Relaxed surfaces of CuGa5Ti4 (P4/mmm)

Miller indices refer to the conventional cell with roughly a = 2.8 Å, c = 19.1 Å. A slab's termination, or an adsorbate's site, needn't be the most stable one. Unless it was free, the lattice is the bulk crystal's, which may come from another functional.

A (105) slab (5 Cu, 25 Ga and 20 Ti atoms), relaxed in r2SCAN:
50
Lattice="2.8069 0 0 0 23.62 0 0 0 23.9978" pbc="T T F"
Ga 1.403 0.489 7.181
Ga 1.403 5.274 7.298
Ga 1.403 19.785 7.313
Ti 0 2.862 7.421
Ga 1.403 10.12 7.401
Ti 0 7.708 7.53
Ga 1.403 14.966 7.496
Cu 0 21.926 7.473
Ti 0 12.571 7.651
Ti 0 17.422 7.712
Ga 1.403 22.446 9.522
Ti 0 1.187 9.606
Ga 1.403 3.636 9.647
Cu 0 20.264 9.638
Ti 0 6.037 9.717
Ga 1.403 8.479 9.754
Ti 0 10.889 9.828
Ga 1.403 13.333 9.87
Ti 0 15.755 9.927
Ga 1.403 18.152 9.884
Ga 1.403 20.764 11.791
Ti 0 23.148 11.824
Ga 1.403 1.961 11.887
Ti 0 4.383 11.946
Ga 1.403 6.806 11.999
Cu 0 18.616 11.999
Ti 0 9.23 12.052
Ga 1.403 11.652 12.111
Ti 0 14.084 12.174
Ga 1.403 16.469 12.207
Ga 1.403 0.279 14.128
Ga 1.403 19.081 14.114
Ti 0 21.478 14.071
Ti 0 2.724 14.17
Ga 1.403 5.134 14.244
Ti 0 7.576 14.281
Ga 1.403 9.977 14.351
Ti 0 12.426 14.392
Cu 0 16.969 14.36
Ga 1.403 14.787 14.476
Ti 0 1.042 16.347
Ti 0 19.811 16.286
Ti 0 5.904 16.468
Cu 0 15.306 16.525
Ga 1.403 22.266 16.502
Ga 1.403 3.493 16.597
Ti 0 10.751 16.577
Ga 1.403 8.338 16.7
Ga 1.403 17.448 16.684
Ga 1.403 13.124 16.817

A (110) slab (6 Cu, 30 Ga and 24 Ti atoms), relaxed in r2SCAN:
60
Lattice="3.9696 0 0 0 18.9981 0 0 0 24.6241" pbc="T T F"
Ga 1.985 1.582 7.199
Ga 1.985 17.416 7.199
Ti 0 3.536 7.345
Ga 1.985 5.546 7.32
Ga 1.985 13.452 7.32
Ti 0 15.462 7.345
Cu 0 0 7.388
Ti 0 7.52 7.389
Ga 1.985 9.499 7.36
Ti 0 11.478 7.389
Ga 0 1.651 9.272
Ti 1.985 3.548 9.342
Ga 0 5.533 9.275
Ga 0 9.499 9.308
Ga 0 13.465 9.275
Ti 1.985 15.45 9.342
Ga 0 17.347 9.272
Cu 1.985 0 9.377
Ti 1.985 7.501 9.376
Ti 1.985 11.497 9.376
Cu 0 0 11.291
Ga 1.985 1.654 11.324
Ti 0 3.573 11.332
Ga 1.985 5.539 11.312
Ti 0 7.499 11.336
Ga 1.985 9.499 11.322
Ti 0 11.499 11.336
Ga 1.985 13.459 11.312
Ti 0 15.425 11.332
Ga 1.985 17.345 11.324
Cu 1.985 0 13.333
Ga 0 1.654 13.3
Ti 1.985 3.573 13.292
Ga 0 5.539 13.312
Ti 1.985 7.499 13.288
Ga 0 9.499 13.302
Ti 1.985 11.499 13.288
Ga 0 13.459 13.312
Ti 1.985 15.425 13.292
Ga 0 17.345 13.3
Cu 0 0 15.247
Ti 0 7.501 15.248
Ti 0 11.497 15.248
Ti 0 3.548 15.282
Ga 1.985 5.533 15.349
Ga 1.985 9.499 15.316
Ga 1.985 13.465 15.349
Ti 0 15.45 15.282
Ga 1.985 1.651 15.352
Ga 1.985 17.347 15.352
Cu 1.985 0 17.236
Ti 1.985 7.52 17.235
Ti 1.985 11.478 17.235
Ti 1.985 3.536 17.279
Ga 0 5.546 17.304
Ga 0 9.499 17.264
Ga 0 13.452 17.304
Ti 1.985 15.462 17.279
Ga 0 1.582 17.425
Ga 0 17.416 17.425

A (001) slab (1 Cu, 5 Ga and 4 Ti atoms), relaxed in r2SCAN with the first 4 atoms held:
10
Lattice="2.8069 0 0 0 2.8069 0 0 0 32.023" pbc="T T F"
Ga 1.403 1.403 12.918
Ti 0 0 14.877
Ga 1.403 1.403 16.849
Ti 0 0 18.821
Cu 0 0 7.51
Ga 1.403 1.403 8.998
Ti 0 0 10.952
Ga 1.403 1.403 20.782
Ti 0 0 22.778
Ga 1.403 1.403 24.602

A (106) slab (5 Cu, 25 Ga and 20 Ti atoms), relaxed in r2SCAN with the first 19 atoms held:
50
Lattice="2.8069 0 0 0 25.3884 0 0 0 25.1412" pbc="T T F"
Ti 0 10.446 10.698
Ga 1.403 12.842 10.947
Ti 0 15.255 11.21
Ga 1.403 17.618 11.429
Cu 0 19.802 11.49
Ga 1.403 21.987 11.551
Ti 0 24.35 11.77
Ga 1.403 1.374 12.033
Ti 0 3.771 12.282
Ga 1.403 6.177 12.54
Ti 0 8.584 12.798
Ga 1.403 10.98 13.047
Ti 0 13.393 13.31
Ga 1.403 15.756 13.529
Cu 0 17.94 13.59
Ga 1.403 20.125 13.651
Ti 0 22.488 13.87
Ga 1.403 24.9 14.134
Ti 0 1.909 14.383
Ga 1.403 0.621 7.341
Ti 0 2.841 7.672
Ga 1.403 5.208 7.691
Ti 0 7.545 8.164
Ga 1.403 9.93 8.219
Ti 0 12.323 8.659
Ga 1.403 14.715 8.736
Ga 1.403 19.515 9.111
Ti 0 17.127 9.184
Ga 1.403 23.779 9.298
Cu 0 21.63 9.441
Ti 0 0.76 9.674
Ga 1.403 3.231 9.979
Ti 0 5.62 10.189
Ga 1.403 8.049 10.453
Ga 1.403 4.297 14.617
Ti 0 6.712 14.894
Ga 1.403 9.111 15.091
Ti 0 11.519 15.434
Ga 1.403 14.047 15.643
Cu 0 16.204 15.655
Ti 0 20.648 15.903
Ga 1.403 18.286 15.99
Ga 1.403 23.031 16.339
Ti 0 0.019 16.417
Ga 1.403 2.386 16.866
Ti 0 4.756 16.907
Ga 1.403 7.054 17.409
Ti 0 9.383 17.385
Cu 0 13.452 17.558
Ga 1.403 11.527 18.113

A (107) slab (6 Cu, 30 Ga and 24 Ti atoms), relaxed in r2SCAN with the first 25 atoms held:
60
Lattice="2.8069 0 0 0 27.3313 0 0 0 28.1292" pbc="T T F"
Ti 0 25.79 11.652
Ga 1.403 12.362 11.898
Ga 1.403 0.844 12.1
Ti 0 14.747 12.346
Ti 0 3.214 12.533
Ga 1.403 17.086 12.746
Ga 1.403 5.594 12.975
Cu 0 19.26 12.975
Ga 1.403 21.433 13.203
Ti 0 7.974 13.417
Ti 0 23.772 13.603
Ga 1.403 10.344 13.849
Ga 1.403 26.157 14.051
Ti 0 12.729 14.297
Ti 0 1.196 14.484
Ga 1.403 15.068 14.697
Ga 1.403 3.576 14.926
Cu 0 17.242 14.926
Ga 1.403 19.415 15.155
Ti 0 5.956 15.368
Ti 0 21.754 15.554
Ga 1.403 8.326 15.8
Ga 1.403 24.139 16.002
Ti 0 10.711 16.248
Ti 0 26.51 16.435
Ga 1.403 0.504 7.387
Ti 0 2.713 7.857
Ga 1.403 5.064 8.068
Ti 0 7.348 8.724
Ga 1.403 9.713 8.952
Ga 1.403 25.658 9.323
Ti 0 12.044 9.585
Ti 0 0.558 9.729
Ga 1.403 14.42 9.826
Ga 1.403 2.933 10.186
Ti 0 16.782 10.469
Ti 0 5.261 10.591
Ga 1.403 19.167 10.584
Ga 1.403 7.635 11.046
Cu 0 21.248 11.071
Ga 1.403 23.393 11.127
Ti 0 9.987 11.47
Ga 1.403 13.139 16.634
Ga 1.403 1.539 16.846
Cu 0 15.313 16.903
Ti 0 3.91 17.311
Ga 1.403 17.388 17.345
Ti 0 19.756 17.437
Ga 1.403 6.285 17.692
Ga 1.403 22.09 18.067
Ti 0 8.649 18.212
Ti 0 24.453 18.317
Ga 1.403 11.122 18.628
Cu 0 13.171 18.637
Ga 1.403 26.767 18.955
Ti 0 1.795 19.166
Ga 1.403 4.041 19.852
Ti 0 6.366 20
Cu 0 10.42 20.497
Ga 1.403 8.455 20.878

A (108) slab (6 Cu, 30 Ga and 24 Ti atoms), relaxed in r2SCAN with the first 30 atoms held:
60
Lattice="2.8069 0 0 0 29.414 0 0 0 28.8314" pbc="T T F"
Ti 0 0.175 11.902
Ga 1.403 9.35 11.882
Ti 0 18.525 11.862
Ga 1.403 20.832 12.417
Ga 1.403 2.525 12.508
Ti 0 11.695 12.481
Cu 0 22.985 12.789
Ti 0 4.862 13.096
Ga 1.403 14.031 13.07
Ga 1.403 25.139 13.161
Ga 1.403 7.207 13.695
Ti 0 16.382 13.675
Ti 0 27.446 13.715
Ga 1.403 18.689 14.23
Ga 1.403 0.382 14.321
Ti 0 9.552 14.294
Cu 0 20.842 14.602
Ti 0 2.719 14.909
Ga 1.403 11.888 14.883
Ga 1.403 22.996 14.974
Ga 1.403 5.064 15.508
Ti 0 14.239 15.488
Ti 0 25.303 15.528
Ga 1.403 16.546 16.043
Ti 0 7.409 16.107
Ga 1.403 27.653 16.134
Cu 0 18.699 16.415
Ti 0 0.576 16.722
Ga 1.403 9.746 16.696
Ga 1.403 20.853 16.787
Ga 1.403 2.738 7.433
Cu 0 0.752 7.686
Ti 0 4.763 8.448
Ga 1.403 7.07 8.734
Cu 0 27.28 9.35
Ga 1.403 29.337 9.5
Ti 0 9.263 9.564
Ga 1.403 11.608 9.939
Ti 0 2.368 10.079
Ti 0 13.866 10.75
Ga 1.403 4.684 10.755
Ga 1.403 16.222 11.119
Cu 0 25.211 11.108
Ti 0 7.026 11.286
Ga 1.403 27.26 11.35
Ga 1.403 2.898 17.295
Ti 0 23.176 17.271
Ti 0 12.082 17.363
Ga 1.403 14.314 17.786
Ti 0 5.235 17.911
Ga 1.403 25.469 18.086
Ga 1.403 7.528 18.467
Ti 0 27.819 18.464
Ti 0 9.859 19.097
Ga 1.403 0.675 19.261
Ti 0 3.021 19.63
Ga 1.403 12.05 19.682
Ga 1.403 5.242 20.441
Ti 0 7.569 20.811
Ga 1.403 9.726 21.442

A (103) slab (4 Cu, 20 Ga and 16 Ti atoms), relaxed in r2SCAN:
40
Lattice="2.8069 0 0 0 20.7807 0 0 0 24.6226" pbc="T T F"
Ga 1.403 13.767 7.546
Ti 0 3.078 7.565
Ga 1.403 0.805 7.787
Ti 0 11.547 8.119
Ga 1.403 9.146 8.401
Cu 0 19.588 8.544
Ga 1.403 17.521 8.831
Ti 0 6.865 9
Ga 1.403 4.513 9.381
Ti 0 15.214 9.445
Ti 0 2.077 9.98
Ga 1.403 12.834 10.098
Ga 1.403 20.53 10.451
Ti 0 10.441 10.595
Ga 1.403 8.095 11.033
Cu 0 18.506 11.083
Ti 0 5.733 11.522
Ga 1.403 16.436 11.515
Ga 1.403 3.366 11.999
Ti 0 14.135 12.128
Ti 0 0.959 12.495
Ga 1.403 11.728 12.624
Ti 0 9.361 13.1
Ga 1.403 19.439 13.107
Cu 0 17.369 13.539
Ga 1.403 6.998 13.59
Ti 0 4.653 14.027
Ga 1.403 15.344 14.172
Ga 1.403 2.26 14.525
Ti 0 13.016 14.643
Ga 1.403 10.58 15.242
Ti 0 20.66 15.178
Ti 0 8.229 15.623
Ga 1.403 18.353 15.792
Cu 0 16.286 16.079
Ga 1.403 5.948 16.222
Ti 0 3.547 16.503
Ga 1.403 14.289 16.836
Ga 1.403 1.327 17.076
Ti 0 12.016 17.058

A (106) slab (10 Cu, 50 Ga and 40 Ti atoms), relaxed in r2SCAN with the first 38 atoms held:
100
Lattice="2.8069 0 0 0 50.7768 0 0 0 25.3242" pbc="T T F"
Ti 0 1.136 10.82
Ti 0 26.524 10.82
Ga 1.403 3.532 11.069
Ga 1.403 28.921 11.069
Ti 0 5.945 11.332
Ti 0 31.333 11.332
Ga 1.403 8.308 11.551
Cu 0 10.492 11.612
Ga 1.403 33.696 11.551
Cu 0 35.881 11.612
Ga 1.403 12.677 11.673
Ga 1.403 38.065 11.673
Ti 0 15.039 11.892
Ti 0 40.428 11.892
Ga 1.403 17.452 12.155
Ga 1.403 42.841 12.155
Ti 0 19.849 12.404
Ti 0 45.237 12.404
Ga 1.403 22.255 12.662
Ga 1.403 47.644 12.662
Ti 0 24.662 12.92
Ti 0 50.05 12.92
Ga 1.403 1.67 13.169
Ga 1.403 27.059 13.169
Ti 0 4.083 13.432
Ti 0 29.471 13.432
Ga 1.403 6.446 13.651
Cu 0 8.63 13.712
Ga 1.403 31.834 13.651
Cu 0 34.019 13.712
Ga 1.403 10.815 13.773
Ga 1.403 36.203 13.773
Ti 0 13.177 13.992
Ti 0 38.566 13.992
Ga 1.403 15.59 14.256
Ga 1.403 40.978 14.256
Ti 0 17.987 14.505
Ti 0 43.375 14.505
Ga 1.403 16.699 7.239
Ga 1.403 12.537 7.378
Cu 0 14.636 7.438
Ga 1.403 46.788 7.74
Ti 0 18.918 7.794
Ga 1.403 21.279 7.828
Ti 0 44.516 7.908
Ga 1.403 0.659 8.338
Ti 0 23.625 8.288
Ga 1.403 26.013 8.333
Ti 0 49.072 8.284
Ti 0 3.023 8.783
Ti 0 28.407 8.78
Ga 1.403 5.401 8.867
Ga 1.403 30.792 8.876
Ga 1.403 10.117 9.059
Ga 1.403 35.59 9.23
Ti 0 7.784 9.297
Ti 0 33.207 9.309
Ga 1.403 39.87 9.434
Ga 1.403 14.497 9.546
Cu 0 12.21 9.578
Cu 0 37.701 9.579
Ti 0 16.925 9.798
Ti 0 42.238 9.782
Ga 1.403 19.343 10.084
Ga 1.403 44.657 10.14
Ti 0 21.72 10.317
Ti 0 47.064 10.28
Ga 1.403 24.137 10.573
Ga 1.403 49.505 10.58
Ga 1.403 45.783 14.744
Ga 1.403 20.374 14.751
Ti 0 22.791 15.007
Ti 0 48.224 15.044
Ga 1.403 25.168 15.241
Ga 1.403 50.63 15.184
Ti 0 2.273 15.542
Ti 0 27.586 15.526
Cu 0 6.81 15.745
Cu 0 32.301 15.746
Ga 1.403 30.014 15.778
Ga 1.403 4.641 15.89
Ti 0 11.304 16.015
Ti 0 36.726 16.027
Ga 1.403 8.921 16.094
Ga 1.403 34.394 16.265
Ga 1.403 13.719 16.448
Ti 0 16.104 16.544
Ga 1.403 39.109 16.458
Ti 0 41.488 16.541
Ga 1.403 18.498 16.991
Ti 0 20.886 17.037
Ga 1.403 43.852 16.986
Ti 0 46.216 17.041
Ti 0 -0.005 17.416
Ga 1.403 23.232 17.496
Ti 0 25.593 17.53
Ga 1.403 48.5 17.584
Cu 0 29.875 17.886
Ga 1.403 31.973 17.946
Ga 1.403 27.811 18.085

A (109) slab (7 Cu, 35 Ga and 28 Ti atoms), relaxed in r2SCAN with the first 45 atoms held:
70
Lattice="2.8069 0 0 0 31.6089 0 0 0 31.0755" pbc="T T F"
Ga 1.403 13.68 11.683
Ga 1.403 6.831 11.916
Ga 1.403 31.591 12.149
Ti 0 15.992 12.422
Ga 1.403 24.764 12.411
Ti 0 9.138 12.648
Ti 0 2.281 12.871
Ga 1.403 18.264 13.108
Ti 0 27.036 13.097
Ga 1.403 11.437 13.37
Ga 1.403 4.588 13.603
Cu 0 20.392 13.603
Ga 1.403 29.347 13.836
Ti 0 13.749 14.109
Ga 1.403 22.521 14.098
Ti 0 6.894 14.336
Ti 0 0.037 14.558
Ga 1.403 16.02 14.795
Ti 0 24.792 14.784
Ga 1.403 9.193 15.057
Ga 1.403 2.344 15.29
Cu 0 18.149 15.29
Ga 1.403 27.104 15.523
Ti 0 11.505 15.796
Ga 1.403 20.277 15.785
Ti 0 4.651 16.023
Ti 0 29.403 16.245
Ga 1.403 13.777 16.482
Ti 0 22.549 16.471
Ga 1.403 6.95 16.745
Ga 1.403 0.101 16.977
Cu 0 15.905 16.977
Ga 1.403 24.861 17.21
Ti 0 9.262 17.483
Ga 1.403 18.034 17.472
Ti 0 2.408 17.71
Ti 0 27.16 17.932
Ga 1.403 11.533 18.169
Ti 0 20.305 18.158
Ga 1.403 4.707 18.432
Cu 0 13.662 18.664
Ga 1.403 29.466 18.664
Ga 1.403 22.617 18.897
Ti 0 7.018 19.171
Ti 0 0.164 19.397
Ga 1.403 0.242 7.407
Ti 0 2.358 8.161
Ga 1.403 4.657 8.666
Ga 1.403 29.44 9.041
Ti 0 6.831 9.58
Ti 0 31.592 9.741
Ga 1.403 9.154 10.111
Ga 1.403 2.279 10.505
Ga 1.403 27.076 10.787
Ti 0 11.387 11.029
Ti 0 4.535 11.188
Ti 0 29.29 11.361
Ti 0 24.912 19.543
Ga 1.403 9.34 19.851
Ga 1.403 2.467 20.059
Cu 0 11.397 20.207
Ga 1.403 27.122 20.472
Ti 0 4.744 20.867
Ti 0 29.442 20.987
Ga 1.403 7.154 21.58
Cu 0 9.197 21.843
Ga 1.403 31.581 21.941
Ti 0 2.261 22.358
Cu 0 6.219 23.343
Ga 1.403 4.222 23.489
